Relaxed point defects in BiLiThTe (P-3m1)

Each is one defect in a periodic cell, named by the atoms that it adds and removes. Nearby atoms may have rearranged, and its site needn't be the most stable one. Unless it was free, the lattice is the bulk crystal's, which may come from another functional.

One Te vacancy (Bi18Li18Te17Th18), relaxed in r2SCAN+D4:
71
Lattice="-13.7869 0 0 6.8934 -11.9398 0 -20.6803 11.9398 14.4479" pbc="T T T"
Li 0 -10.617 0.938
Li -2.301 -6.635 0.921
Li 2.301 -6.635 0.921
Li -9.188 -2.651 0.938
Li -4.599 -2.651 0.938
Li 0 -2.649 0.921
Li -4.594 -10.614 0.96
Li 4.594 -10.614 0.96
Li -6.893 -6.631 0.96
Bi 0 -5.307 1.94
Bi -6.893 -9.286 1.955
Bi -2.298 -9.288 1.96
Bi 2.298 -9.288 1.96
Bi -9.19 -5.306 1.96
Bi -4.597 -5.306 1.96
Bi -11.488 -1.326 1.96
Bi -6.893 -1.327 1.963
Bi -2.299 -1.326 1.96
Th -9.192 -7.959 3.829
Th -4.595 -7.959 3.829
Th 0 -7.956 3.824
Th -11.492 -3.982 3.824
Th -6.893 -3.981 3.837
Th -2.295 -3.982 3.824
Th -13.787 -0.001 3.829
Th -9.192 0 3.837
Th -4.595 0 3.837
Te -11.49 -6.633 5.516
Te -6.893 -6.64 5.529
Te -2.297 -6.633 5.516
Te -13.787 -2.654 5.516
Te -9.196 -2.656 5.52
Te -4.591 -2.656 5.52
Te -16.079 1.33 5.529
Te -11.495 1.33 5.529
Te -6.893 1.332 5.52
Te -20.68 -1.327 8.927
Te -16.039 -1.28 8.942
Te -11.534 -1.28 8.942
Te -23.041 2.669 8.942
Te -18.319 2.669 8.942
Te -25.294 6.571 8.942
Te -20.68 6.633 8.907
Te -16.067 6.571 8.942
Th -22.982 0.002 10.612
Th -18.378 0.002 10.612
Th -20.68 3.973 10.585
Th -27.574 7.955 10.612
Th -22.984 7.963 10.585
Th -18.376 7.963 10.585
Th -13.787 0.101 10.658
Th -25.363 3.929 10.658
Th -15.997 3.929 10.658
Bi -23.005 5.291 12.448
Bi -18.356 5.291 12.448
Bi -20.68 9.318 12.448
Bi -25.238 1.305 12.526
Bi -20.68 1.334 12.473
Bi -16.122 1.305 12.526
Bi -27.574 5.35 12.526
Bi -29.878 9.283 12.473
Bi -25.27 9.283 12.473
Li -27.574 2.653 13.454
Li -22.959 2.66 13.502
Li -18.401 2.66 13.502
Li -29.887 6.646 13.502
Li -25.26 6.646 13.502
Li -20.68 6.633 13.473
Li -32.166 10.593 13.502
Li -27.574 10.613 13.495
Li -22.982 10.593 13.502
